Relaxed structures from a DFT study of these cases:
- bis(ethylbenzene)molybdenum adsorbed on a full inhibitor layer of acetylacetone (enol) (bound by Hacac + OH* → C5H7O2* + H2O; 3.6 per nm²) on amorphous Al2O3 with 7.2 OH per nm²
- the reaction [C5H7O2]* + Mo(PhEt)2 → [C5H7O2]Mo(PhEt)* + PhEt (Mo(PhEt)2 = bis(ethylbenzene)molybdenum) at a full inhibitor layer of acetylacetone (enol) (bound by Hacac + OH* → C5H7O2* + H2O; 3.6 per nm²) on amorphous Al2O3 with 7.2 OH per nm²
- the reaction O-H* + Mo(PhEt)2 → O-Mo(PhEt)(PhEt·H)* (Mo(PhEt)2 = bis(ethylbenzene)molybdenum) at a full inhibitor layer of acetylacetone (enol) (bound by Hacac + OH* → C5H7O2* + H2O; 3.6 per nm²) on amorphous Al2O3 with 7.2 OH per nm²
- bis(ethylbenzene)molybdenum adsorbed on a full inhibitor layer of acetylacetone (enol) (bound by Hacac + OH* → C5H7O2* + H2O; 3.6 per nm²), less one molecule per cell, on amorphous Al2O3 with 7.2 OH per nm²
- the reaction [C5H7O2]* + Mo(PhEt)2 → [C5H7O2]Mo(PhEt)* + PhEt (Mo(PhEt)2 = bis(ethylbenzene)molybdenum) at a full inhibitor layer of acetylacetone (enol) (bound by Hacac + OH* → C5H7O2* + H2O; 3.6 per nm²), less one molecule per cell, on amorphous Al2O3 with 7.2 OH per nm²
- the reaction O-H* + Mo(PhEt)2 → O-Mo(PhEt)(PhEt·H)* (Mo(PhEt)2 = bis(ethylbenzene)molybdenum) at a full inhibitor layer of acetylacetone (enol) (bound by Hacac + OH* → C5H7O2* + H2O; 3.6 per nm²), less one molecule per cell, on amorphous Al2O3 with 7.2 OH per nm²

They can include metastable forms and reference structures, such as a clean host or a free molecule. Learned potentials proposed many of the starting structures, and made any amorphous part.

A slab (Al36C31H52MoO64), relaxed in r2SCAN+rVV10 with the first 52 atoms held:
184
Lattice="10.3634 0 0 -0.0736 10.699 0 0 0 32.5" pbc="T T F"
H 0.559 4.656 6
H 9.607 0.713 6.199
H 5.632 10.403 6.731
O 0.467 5.129 6.829
O 9.748 10.666 6.761
H 9.216 6.821 7.071
O 5.081 10.394 7.52
H 5.85 3.325 7.611
H 1.074 0.032 7.696
O 8.667 6.339 7.703
O 9.895 2.857 7.856
O 7.309 9.059 7.923
O 7.394 1.112 8.008
O 5.21 2.731 8.013
O 2.407 3.369 8.13
Al 9.449 4.684 8.081
Al 1.776 5.05 8.104
O 2.843 6.349 8.106
Al 8.641 10.293 8.097
O 1.708 0.529 8.281
Al 1.059 2.227 8.485
Al 5.694 1.061 8.626
O 7.882 4.029 8.639
O 9.609 8.793 8.656
Al 8.473 2.212 8.85
Al 5.698 9.097 8.78
Al 8.071 7.672 8.858
O 3.776 9.044 9.201
Al 3.864 3.176 9.336
O 0.419 4.942 9.326
O 9.387 0.712 9.424
Al 3.141 7.388 9.432
O 4.031 1.361 9.509
O 6.329 7.542 9.528
Al 2.936 10.63 9.5
O 5.972 10.427 9.972
Al 6.879 4.149 10.114
O 0.801 2.328 10.245
O 5.134 4.168 10.174
Al 10.305 8.272 10.16
O 1.593 7.613 10.329
O 9.011 7.104 10.36
O 7.605 2.534 10.503
O 2.728 4.054 10.619
Al 0.226 0.58 10.739
O 4.096 6.629 10.674
Al 0.954 4.024 10.781
O 1.936 10.629 10.955
O 7.274 5.504 11.122
Al 5.875 6.843 11.183
O 9.971 9.604 11.252
Al 4.009 4.947 11.604
Al 5.923 10.103 11.643
Al 8.881 5.955 11.72
O 10.022 4.585 11.902
Al 8.04 1.817 12.073
Al 1.993 7.273 12.076
O 9.729 1.264 12.222
O 6.434 8.435 12.215
O 4.405 10.461 12.5
O 6.886 0.578 12.572
O 2.504 5.666 12.556
O 5.221 5.994 12.621
O 0.247 7.406 12.62
O 4.573 3.518 12.691
Al 2.554 10.375 12.682
Al 10.093 9.113 12.902
O 2.709 8.537 13.087
O 7.729 3.136 13.18
O 2.388 1.355 13.385
O 8.615 5.912 13.593
O 0.856 10.228 13.552
Al 0.402 1.212 13.728
Al 6.062 3.277 13.724
Al 3.546 2.58 13.787
Al 9.626 4.31 13.76
O 0.433 2.974 13.92
Al 7.11 8.445 13.911
Al 5.346 0.195 14.022
O 8.863 8.565 14.037
Al 2.317 5.362 14.285
Al 5.171 6.114 14.324
H 1.24 3.26 14.43
Al 9.99 6.981 14.389
O 5.096 1.872 14.453
O 0.597 5.491 14.485
O 2.78 3.788 14.762
O 6.049 4.648 14.812
O 6.653 9.974 14.751
O 3.524 6.608 14.904
O 6.551 7.093 14.867
Al 2.837 8.342 14.988
O 3.984 9.875 14.969
O 9.452 1.003 15.052
O 0.964 8.064 15.106
Al 7.598 5.489 15.328
O 8.8 4.079 15.4
Al 7.993 0.172 15.595
H 0.677 8.668 15.8
H 3.985 10.024 15.929
O 9.116 6.593 16.082
O 7.438 1.759 16.182
Al 9.145 2.534 16.171
O 0.651 2.448 16.452
H 2.956 1.25 16.692
H 3.258 2.968 16.72
H 5.453 7.407 16.71
O 2.75 8.701 16.797
H 1.136 5.228 16.851
H 6.871 1.714 16.99
H 1.304 6.973 16.955
O 6.943 5.336 17.07
O 8.096 9.967 17.086
C 9.667 6.156 17.198
C 2.831 2.148 17.305
H 3.922 5.566 17.44
C 0.775 6.123 17.372
C 1.377 2.4 17.5
C 5.186 7.309 17.753
O 8.959 2.701 18.038
H -0.04 9.12 18.029
C 4.229 6.341 18.132
H 3.381 2.03 18.235
C 7.571 5.311 18.162
H 6.089 9.218 18.218
C 8.919 5.682 18.252
C 8.413 10.007 18.341
O 6.08 1.259 18.372
H 1.019 6.017 18.426
Mo 3.333 8.255 18.574
C 5.498 8.401 18.592
H 9.076 8.044 18.659
C 9.482 9.057 18.725
H 2.724 10.256 18.66
C 0.834 2.558 18.774
C 9.83 2.681 18.976
H 6.377 3.861 19.115
H 2.722 4.505 19.114
H 9.446 5.455 19.165
H 1.162 10.676 19.228
C 7.883 0.025 19.351
C 6.721 0.859 19.36
C 6.846 4.817 19.36
C 3.785 6.294 19.515
H 1.478 2.511 19.639
H 6.052 5.525 19.599
C 2.107 10.245 19.604
H 1.166 8.256 19.655
H 9.825 9.228 19.739
C 2.934 5.138 19.978
C 5.085 8.345 19.974
H 3.253 1.403 20.176
H 7.498 4.721 20.224
C 1.943 8.839 20.157
H 1.96 5.49 20.333
H 8.233 10.533 20.328
C 9.356 2.788 20.395
C 4.379 7.209 20.422
H 8.278 2.709 20.46
C 2.839 0.481 20.564
C 6.211 1.233 20.734
H 5.889 2.274 20.74
H 4.511 3.852 20.722
H 10.247 6.861 20.667
H 5.391 9.11 20.671
H 9.673 3.747 20.817
H 5.325 0.629 20.943
H 9.823 2.008 21.001
C 3.581 4.297 21.076
H 2.917 3.49 21.396
H 4.028 7.218 21.449
H 6.941 1.063 21.525
C 1.869 8.693 21.601
C 10.28 7.053 21.741
C 2.91 0.209 21.876
H 3.819 4.901 21.954
H 1.996 6.595 21.993
H 9.565 7.851 21.953
C 1.322 7.43 22.208
H 9.936 6.15 22.251
C 2.311 9.684 22.419
H 3.371 0.926 22.548
H 1.32 7.548 23.295
H 2.285 9.548 23.494

A slab (Al36C31H52MoO64), relaxed in r2SCAN+rVV10 with the first 52 atoms held:
184
Lattice="10.3634 0 0 -0.0736 10.699 0 0 0 32.5" pbc="T T F"
H 0.559 4.656 6
H 9.607 0.713 6.199
H 5.632 10.403 6.731
O 0.467 5.129 6.829
O 9.748 10.666 6.761
H 9.216 6.821 7.071
O 5.081 10.394 7.52
H 5.85 3.325 7.611
H 1.074 0.032 7.696
O 8.667 6.339 7.703
O 9.895 2.857 7.856
O 7.309 9.059 7.923
O 7.394 1.112 8.008
O 5.21 2.731 8.013
O 2.407 3.369 8.13
Al 9.449 4.684 8.081
Al 1.776 5.05 8.104
O 2.843 6.349 8.106
Al 8.641 10.293 8.097
O 1.708 0.529 8.281
Al 1.059 2.227 8.485
Al 5.694 1.061 8.626
O 7.882 4.029 8.639
O 9.609 8.793 8.656
Al 8.473 2.212 8.85
Al 5.698 9.097 8.78
Al 8.071 7.672 8.858
O 3.776 9.044 9.201
Al 3.864 3.176 9.336
O 0.419 4.942 9.326
O 9.387 0.712 9.424
Al 3.141 7.388 9.432
O 4.031 1.361 9.509
O 6.329 7.542 9.528
Al 2.936 10.63 9.5
O 5.972 10.427 9.972
Al 6.879 4.149 10.114
O 0.801 2.328 10.245
O 5.134 4.168 10.174
Al 10.305 8.272 10.16
O 1.593 7.613 10.329
O 9.011 7.104 10.36
O 7.605 2.534 10.503
O 2.728 4.054 10.619
Al 0.226 0.58 10.739
O 4.096 6.629 10.674
Al 0.954 4.024 10.781
O 1.936 10.629 10.955
O 7.274 5.504 11.122
Al 5.875 6.843 11.183
O 9.971 9.604 11.252
Al 4.009 4.947 11.604
Al 5.927 10.103 11.645
Al 8.877 5.954 11.719
O 10.02 4.586 11.897
Al 8.044 1.819 12.071
Al 1.996 7.273 12.077
O 9.733 1.265 12.218
O 6.432 8.431 12.213
O 4.404 10.456 12.504
O 6.889 0.584 12.563
O 2.51 5.666 12.559
O 5.225 5.994 12.625
O 0.255 7.416 12.627
O 4.573 3.522 12.701
Al 2.551 10.377 12.678
Al 10.088 9.12 12.903
O 2.712 8.538 13.091
O 7.733 3.139 13.18
O 2.398 1.354 13.391
O 0.859 10.231 13.548
O 8.616 5.914 13.589
Al 0.405 1.214 13.726
Al 6.067 3.279 13.726
Al 3.549 2.584 13.801
Al 9.628 4.311 13.754
O 0.439 2.977 13.907
Al 7.105 8.433 13.91
Al 5.328 0.19 14.026
O 8.858 8.57 14.034
Al 2.321 5.358 14.29
Al 5.178 6.109 14.33
H 1.246 3.262 14.419
Al 9.994 6.981 14.382
O 5.104 1.869 14.46
O 0.598 5.488 14.465
O 6.636 9.969 14.725
O 2.777 3.785 14.78
O 6.058 4.645 14.825
O 3.527 6.607 14.907
O 6.552 7.089 14.883
O 9.438 1.002 15.024
Al 2.835 8.338 14.98
O 3.98 9.86 14.994
O 0.973 8.061 15.116
Al 7.608 5.485 15.346
O 8.818 4.076 15.401
Al 7.987 0.158 15.557
H 0.717 8.546 15.909
H 4.035 9.998 15.954
O 9.131 6.604 16.066
O 7.472 1.743 16.211
Al 9.17 2.529 16.167
H 2.903 1.092 16.429
O 0.684 2.34 16.4
H 3.395 2.733 16.793
H 1.013 5.067 16.79
H 5.294 7.059 16.756
O 2.747 8.654 16.83
H 1.407 6.78 16.858
H 6.847 1.688 16.966
O 8.026 9.92 17.038
O 6.999 5.304 17.099
C 2.859 1.868 17.197
C 9.691 6.202 17.194
C 0.794 6.008 17.308
C 1.438 2.241 17.425
H 0.186 10.29 17.629
H 3.705 5.398 17.749
C 5.108 7.068 17.818
O 9.073 2.788 18.029
H 6.203 8.924 18.029
H 3.361 1.528 18.101
C 7.614 5.385 18.197
C 8.516 10.217 18.208
O 5.935 1.013 18.256
C 8.938 5.839 18.285
C 4.112 6.205 18.349
H 10.018 8.727 18.258
H 1.077 5.897 18.351
C 9.929 9.809 18.396
Mo 3.37 8.214 18.546
C 5.565 8.204 18.52
C 0.95 2.458 18.712
C 9.969 2.715 18.945
C 7.916 0.121 19.241
H 6.456 3.921 19.181
H 9.466 5.653 19.207
C 6.634 0.763 19.252
H 1.61 9.341 19.295
C 6.922 4.88 19.411
H -0.068 10.089 19.378
H 1.623 2.371 19.552
H 4.114 3.528 19.738
H 6.125 5.576 19.675
H 0.392 7.374 19.695
H 2.095 4.983 19.827
C 3.773 6.315 19.751
C 5.209 8.328 19.899
H 3.536 0.239 20.017
H 8.457 0.161 20.179
C 2.241 9.161 20.184
H 7.596 4.791 20.259
C 9.542 2.913 20.369
C 2.969 5.243 20.432
H 8.477 2.749 20.482
C 4.436 7.313 20.502
H 5.568 9.16 20.486
C 6.158 1.24 20.606
H 5.079 1.361 20.594
H 9.775 3.935 20.685
C 3.777 3.968 20.68
C 2.755 10.493 20.721
H 1.984 0.513 20.79
H 6.586 2.226 20.808
C 0.41 7.443 20.783
H 8.614 7.191 20.941
H 10.095 2.243 21.029
H 9.138 8.87 20.972
H 0.622 6.432 21.149
H 3.178 3.22 21.209
C 1.509 8.385 21.192
H 4.662 4.177 21.288
C 9.396 7.863 21.302
H 6.46 0.576 21.416
H 2.601 5.632 21.384
H 4.116 7.458 21.528
C 3.345 10.36 22.094
H 4.162 0.376 22.425
H 9.376 7.859 22.392
C 1.848 8.502 22.503
C 2.876 9.421 22.93
H 1.371 7.866 23.243
H 3.253 9.355 23.946

A slab (Al36C15H32O64), relaxed in r2SCAN+rVV10 with the first 52 atoms held:
147
Lattice="10.3634 0 0 -0.0736 10.699 0 0 0 30" pbc="T T F"
H 0.559 4.656 6
H 9.607 0.713 6.199
H 5.632 10.403 6.731
O 0.467 5.129 6.829
O 9.748 10.666 6.761
H 9.216 6.821 7.071
O 5.081 10.394 7.52
H 5.85 3.325 7.611
H 1.074 0.032 7.696
O 8.667 6.339 7.703
O 9.895 2.857 7.856
O 7.309 9.059 7.923
O 7.394 1.112 8.008
O 5.21 2.731 8.013
O 2.407 3.369 8.13
Al 9.449 4.684 8.081
Al 1.776 5.05 8.104
O 2.843 6.349 8.106
Al 8.641 10.293 8.097
O 1.708 0.529 8.281
Al 1.059 2.227 8.485
Al 5.694 1.061 8.626
O 7.882 4.029 8.639
O 9.609 8.793 8.656
Al 8.473 2.212 8.85
Al 5.698 9.097 8.78
Al 8.071 7.672 8.858
O 3.776 9.044 9.201
Al 3.864 3.176 9.336
O 0.419 4.942 9.326
O 9.387 0.712 9.424
Al 3.141 7.388 9.432
O 4.031 1.361 9.509
O 6.329 7.542 9.528
Al 2.936 10.63 9.5
O 5.972 10.427 9.972
Al 6.879 4.149 10.114
O 0.801 2.328 10.245
O 5.134 4.168 10.174
Al 10.305 8.272 10.16
O 1.593 7.613 10.329
O 9.011 7.104 10.36
O 7.605 2.534 10.503
O 2.728 4.054 10.619
Al 0.226 0.58 10.739
O 4.096 6.629 10.674
Al 0.954 4.024 10.781
O 1.936 10.629 10.955
O 7.274 5.504 11.122
Al 5.875 6.843 11.183
O 9.971 9.604 11.252
Al 4.009 4.947 11.604
Al 5.891 10.104 11.63
Al 8.89 5.949 11.72
O 10.016 4.561 11.909
Al 8.027 1.827 12.079
Al 2.008 7.267 12.069
O 9.707 1.26 12.226
O 6.428 8.446 12.194
O 6.82 0.629 12.539
O 4.391 10.496 12.492
O 2.508 5.658 12.563
O 5.227 5.994 12.626
O 0.262 7.375 12.591
O 4.566 3.527 12.718
Al 2.548 10.407 12.674
Al 10.113 9.085 12.896
O 2.706 8.561 13.065
O 7.743 3.157 13.195
O 2.391 1.348 13.424
O 8.606 5.898 13.593
O 0.833 10.231 13.57
Al 6.064 3.308 13.737
Al 0.298 1.181 13.782
Al 3.552 2.567 13.822
Al 9.568 4.281 13.774
Al 7.138 8.45 13.874
Al 5.458 0.225 13.966
O 0.368 2.939 14.013
O 8.889 8.495 14.001
Al 2.306 5.334 14.294
Al 5.166 6.136 14.334
Al 10.006 6.955 14.367
O 5.126 1.879 14.476
H 1.205 3.234 14.469
O 0.579 5.449 14.482
O 6.795 10.002 14.661
O 2.755 3.758 14.797
O 6.046 4.668 14.849
O 3.513 6.589 14.893
O 6.543 7.127 14.852
Al 2.88 8.332 14.934
O 4.234 9.722 14.927
O 9.347 1.024 15.09
O 0.989 8.012 15.07
Al 7.576 5.559 15.34
O 8.732 4.115 15.45
H 0.686 8.657 15.722
Al 7.97 0.038 15.839
H 4.633 9.648 15.806
O 9.129 6.624 16.082
O 7.408 1.718 16.233
Al 9.08 2.541 16.153
O 0.548 2.48 16.59
O 2.771 8.632 16.721
H 1.034 5.223 16.834
H 2.832 1.27 16.94
H 6.722 1.924 16.867
O 9.113 9.863 16.913
H 3.096 2.99 16.976
H 1.328 6.944 17.035
H 3.018 9.499 17.042
O 6.844 5.669 17.086
C 9.637 6.251 17.235
O 6.492 10.158 17.156
C 0.742 6.108 17.412
C 2.665 2.164 17.55
C 1.194 2.39 17.681
O 8.774 2.767 18.038
H 0.735 8.801 18.095
C 9.056 9.472 18.138
C 7.437 5.748 18.195
C 8.82 5.941 18.307
C 6.621 9.615 18.293
H 4.76 8.602 18.43
H 3.161 2.057 18.514
H 0.977 5.934 18.461
C 0.013 9.232 18.792
C 0.575 2.499 18.931
C 7.872 9.313 18.85
C 9.561 2.69 19.036
C 5.354 9.301 19.028
H 0.415 10.21 19.084
H 4.758 10.211 19.126
H 9.289 5.782 19.268
H 6.069 4.626 19.368
C 6.582 5.589 19.414
H 5.808 6.359 19.396
H 10.287 8.614 19.684
H 1.171 2.429 19.831
H 7.921 8.905 19.85
H 5.536 8.88 20.016
H 7.901 3.121 20.311
H 7.151 5.664 20.339
C 8.929 2.776 20.397
H 8.925 1.785 20.859
H 9.494 3.439 21.054

A slab (Al36C31H52MoO64), relaxed in r2SCAN+rVV10 with the first 52 atoms held:
184
Lattice="10.3634 0 0 -0.0736 10.699 0 0 0 32.5" pbc="T T F"
H 0.559 4.656 6
H 9.607 0.713 6.199
H 5.632 10.403 6.731
O 0.467 5.129 6.829
O 9.748 10.666 6.761
H 9.216 6.821 7.071
O 5.081 10.394 7.52
H 5.85 3.325 7.611
H 1.074 0.032 7.696
O 8.667 6.339 7.703
O 9.895 2.857 7.856
O 7.309 9.059 7.923
O 7.394 1.112 8.008
O 5.21 2.731 8.013
O 2.407 3.369 8.13
Al 9.449 4.684 8.081
Al 1.776 5.05 8.104
O 2.843 6.349 8.106
Al 8.641 10.293 8.097
O 1.708 0.529 8.281
Al 1.059 2.227 8.485
Al 5.694 1.061 8.626
O 7.882 4.029 8.639
O 9.609 8.793 8.656
Al 8.473 2.212 8.85
Al 5.698 9.097 8.78
Al 8.071 7.672 8.858
O 3.776 9.044 9.201
Al 3.864 3.176 9.336
O 0.419 4.942 9.326
O 9.387 0.712 9.424
Al 3.141 7.388 9.432
O 4.031 1.361 9.509
O 6.329 7.542 9.528
Al 2.936 10.63 9.5
O 5.972 10.427 9.972
Al 6.879 4.149 10.114
O 0.801 2.328 10.245
O 5.134 4.168 10.174
Al 10.305 8.272 10.16
O 1.593 7.613 10.329
O 9.011 7.104 10.36
O 7.605 2.534 10.503
O 2.728 4.054 10.619
Al 0.226 0.58 10.739
O 4.096 6.629 10.674
Al 0.954 4.024 10.781
O 1.936 10.629 10.955
O 7.274 5.504 11.122
Al 5.875 6.843 11.183
O 9.971 9.604 11.252
Al 4.009 4.947 11.604
Al 5.89 10.104 11.631
Al 8.899 5.951 11.729
O 10.02 4.537 11.928
Al 8.044 1.819 12.074
Al 1.987 7.255 12.065
O 9.745 1.297 12.221
O 6.401 8.45 12.22
O 6.845 0.61 12.539
O 4.388 10.534 12.484
O 2.495 5.654 12.57
O 5.227 5.978 12.628
O 0.23 7.348 12.572
O 4.554 3.517 12.706
Al 2.549 10.406 12.658
Al 10.115 9.071 12.901
O 2.7 8.562 13.03
O 7.739 3.166 13.167
O 2.366 1.373 13.391
O 8.586 5.878 13.597
O 0.845 10.225 13.56
Al 6.062 3.34 13.691
Al 0.354 1.187 13.767
Al 3.554 2.566 13.818
Al 9.513 4.261 13.783
Al 7.11 8.458 13.917
Al 5.458 0.219 13.967
O 8.864 8.508 13.988
O 0.313 2.929 14.199
Al 2.276 5.343 14.307
Al 5.157 6.141 14.338
Al 9.962 6.933 14.375
O 5.169 1.892 14.475
H 1.226 3.262 14.492
O 0.548 5.43 14.508
O 6.782 10.035 14.707
O 2.708 3.742 14.771
O 6.024 4.657 14.852
O 3.498 6.592 14.891
O 6.524 7.119 14.875
Al 2.857 8.345 14.894
O 4.274 9.669 14.885
O 9.28 1.028 14.96
O 0.956 7.991 15.002
Al 7.553 5.519 15.41
O 8.669 4.014 15.453
H 0.712 8.636 15.679
Al 8.089 0.009 15.756
H 4.67 9.653 15.779
H 2.989 0.729 16.075
Al 9.42 2.514 16.101
O 9.05 6.609 16.053
O 0.797 1.767 16.37
H 6.95 2.074 16.516
O 2.578 8.802 16.599
H 3.75 2.216 16.678
O 7.693 1.527 16.813
C 3.059 1.406 16.924
H 1.091 5.941 17
H 3.152 9.449 17.005
O 8.619 9.622 16.957
O 6.783 5.608 17.133
C 1.723 1.983 17.222
C 9.48 6.598 17.295
H 1.033 7.655 17.323
O 5.846 10.056 17.283
C 0.567 6.704 17.584
H 3.492 0.882 17.777
O 9.619 3.23 17.832
C 7.286 6.009 18.225
H 4.49 7.825 18.256
C 8.376 9.83 18.295
C 1.497 2.732 18.375
H 5.028 3.195 18.441
C 8.612 6.429 18.351
C 5.958 9.356 18.393
C 0.253 3.299 18.632
H 0.737 6.53 18.645
H 10.262 0.218 18.661
H 7.479 3.574 18.743
Mo 6.813 0.726 18.783
C 4.737 8.667 18.911
H -0.03 9.183 18.901
H 3.887 9.348 18.887
C 7.265 9.228 18.952
C 9.663 10.041 19.049
C 5.608 2.577 19.118
H 2.297 2.868 19.09
H 5.414 5.678 19.206
H 9.007 6.569 19.348
C 6.962 2.887 19.402
C 6.438 5.943 19.456
H 3.93 1.324 19.746
C 4.992 1.504 19.848
C 0.067 4.036 19.926
H 4.861 8.293 19.925
H 9.408 4.38 20.047
H 0.737 4.896 19.969
H 6.468 6.897 19.98
H 7.351 8.844 19.967
H 6.837 5.189 20.138
H 9.492 10.194 20.115
C 7.771 2.074 20.236
H 3.346 4.664 20.309
H 8.812 2.283 20.409
H 0.345 3.399 20.768
H 1.999 7.737 20.814
H 3.093 10.16 20.767
C 5.72 0.827 20.861
C 7.124 1.013 20.946
H 9.942 8.163 20.993
H 4.765 4.295 21.291
C 3.707 4.555 21.335
C 1.397 7.145 21.498
H 5.431 9.487 21.511
H 7.699 0.401 21.634
H 3.978 6.676 21.641
C 0.029 7.383 21.594
C 3.498 10.421 21.746
C 5.019 10.474 21.748
H 3.174 3.714 21.786
H 3.146 0.687 22.032
C 3.469 5.84 22.131
C 2.004 6.153 22.265
C 9.608 6.623 22.452
H 8.542 6.804 22.523
H 3.14 9.674 22.456
H 5.36 10.685 22.768
C 1.206 5.403 23.132
H 3.913 5.736 23.126
C 10.203 5.63 23.224
H 1.665 4.629 23.739
H 9.601 5.035 23.901

A slab (Al36C23H42MoO64), relaxed in r2SCAN+rVV10 with the first 52 atoms held:
166
Lattice="10.3634 0 0 -0.0736 10.699 0 0 0 32.5" pbc="T T F"
H 0.559 4.656 6
H 9.607 0.713 6.199
H 5.632 10.403 6.731
O 0.467 5.129 6.829
O 9.748 10.666 6.761
H 9.216 6.821 7.071
O 5.081 10.394 7.52
H 5.85 3.325 7.611
H 1.074 0.032 7.696
O 8.667 6.339 7.703
O 9.895 2.857 7.856
O 7.309 9.059 7.923
O 7.394 1.112 8.008
O 5.21 2.731 8.013
O 2.407 3.369 8.13
Al 9.449 4.684 8.081
Al 1.776 5.05 8.104
O 2.843 6.349 8.106
Al 8.641 10.293 8.097
O 1.708 0.529 8.281
Al 1.059 2.227 8.485
Al 5.694 1.061 8.626
O 7.882 4.029 8.639
O 9.609 8.793 8.656
Al 8.473 2.212 8.85
Al 5.698 9.097 8.78
Al 8.071 7.672 8.858
O 3.776 9.044 9.201
Al 3.864 3.176 9.336
O 0.419 4.942 9.326
O 9.387 0.712 9.424
Al 3.141 7.388 9.432
O 4.031 1.361 9.509
O 6.329 7.542 9.528
Al 2.936 10.63 9.5
O 5.972 10.427 9.972
Al 6.879 4.149 10.114
O 0.801 2.328 10.245
O 5.134 4.168 10.174
Al 10.305 8.272 10.16
O 1.593 7.613 10.329
O 9.011 7.104 10.36
O 7.605 2.534 10.503
O 2.728 4.054 10.619
Al 0.226 0.58 10.739
O 4.096 6.629 10.674
Al 0.954 4.024 10.781
O 1.936 10.629 10.955
O 7.274 5.504 11.122
Al 5.875 6.843 11.183
O 9.971 9.604 11.252
Al 4.009 4.947 11.604
Al 5.881 10.103 11.63
Al 8.902 5.949 11.73
O 10.023 4.526 11.937
Al 8.042 1.817 12.076
Al 1.987 7.251 12.062
O 9.747 1.306 12.224
O 6.397 8.455 12.223
O 6.841 0.608 12.538
O 4.384 10.539 12.492
O 2.493 5.651 12.571
O 5.225 5.979 12.625
O 0.23 7.338 12.561
O 4.546 3.519 12.708
Al 2.543 10.411 12.66
Al 10.115 9.062 12.898
O 2.698 8.561 13.027
O 7.732 3.167 13.163
O 2.351 1.374 13.393
O 8.581 5.874 13.59
O 0.841 10.219 13.562
Al 6.056 3.339 13.692
Al 0.32 1.169 13.787
Al 3.548 2.559 13.813
Al 9.499 4.257 13.787
Al 7.116 8.472 13.92
Al 5.481 0.223 13.966
O 8.867 8.485 13.975
O 0.291 2.915 14.289
Al 2.267 5.337 14.306
Al 5.153 6.148 14.334
Al 9.952 6.928 14.368
O 5.164 1.891 14.469
H 1.231 3.252 14.527
O 0.539 5.425 14.51
O 6.812 10.049 14.72
O 2.683 3.727 14.766
O 6.013 4.661 14.846
O 3.49 6.584 14.889
O 6.517 7.13 14.872
Al 2.85 8.334 14.883
O 4.294 9.65 14.874
O 9.253 1.024 14.966
O 0.948 7.982 14.991
O 8.655 4.027 15.446
Al 7.543 5.516 15.405
H 0.696 8.654 15.638
H 4.688 9.616 15.762
Al 8.046 0.058 15.863
H 3.082 0.756 16.011
Al 9.501 2.54 16.066
O 9.023 6.621 16.051
O 0.843 1.695 16.402
H 7.144 2.274 16.64
O 2.588 8.787 16.589
H 3.907 2.123 16.801
C 3.131 1.363 16.912
O 7.868 1.678 16.884
H 3.047 9.544 16.943
O 8.846 9.768 17.003
O 6.75 5.61 17.119
H 1.047 6.044 17.075
C 1.811 1.998 17.176
O 6.189 10.305 17.224
C 9.416 6.669 17.302
H 0.94 7.766 17.316
C 0.492 6.818 17.615
H 3.435 0.739 17.755
O 9.784 3.381 17.761
H 4.679 8.103 18.047
C 7.204 6.086 18.202
C 1.66 2.859 18.259
C 8.521 6.533 18.343
C 6.193 9.572 18.337
C 8.61 9.926 18.342
H 5.302 3.381 18.464
C 0.435 3.454 18.533
H 0.647 6.7 18.684
C 4.914 8.922 18.734
H 4.098 9.639 18.668
H 0.117 0.295 18.828
Mo 7.043 0.896 18.836
H 2.498 3.038 18.92
H 7.739 3.739 18.89
H 0.195 9.246 18.926
C 7.458 9.376 18.957
H 5.27 5.959 19.098
C 9.881 10.084 19.13
C 5.845 2.749 19.158
H 8.881 6.75 19.338
C 6.308 6.08 19.4
C 7.187 3.043 19.512
H 4.143 1.474 19.653
H 4.944 8.524 19.745
C 5.195 1.655 19.826
C 0.296 4.211 19.826
H 9.679 4.671 19.911
H 1.071 4.975 19.895
H 6.436 6.995 19.975
H 7.483 8.976 19.967
H 6.572 5.245 20.052
H 9.685 10.139 20.202
C 7.952 2.204 20.36
H 8.987 2.408 20.581
H 3.237 10.293 20.618
H 0.456 3.533 20.667
C 5.871 0.954 20.863
C 7.269 1.133 21.02
H 5.533 9.593 21.431
C 3.603 10.544 21.614
H 7.81 0.506 21.723
C 5.123 10.577 21.685
H 3.253 0.814 21.89
H 3.207 9.798 22.305
H 5.496 0.048 22.725
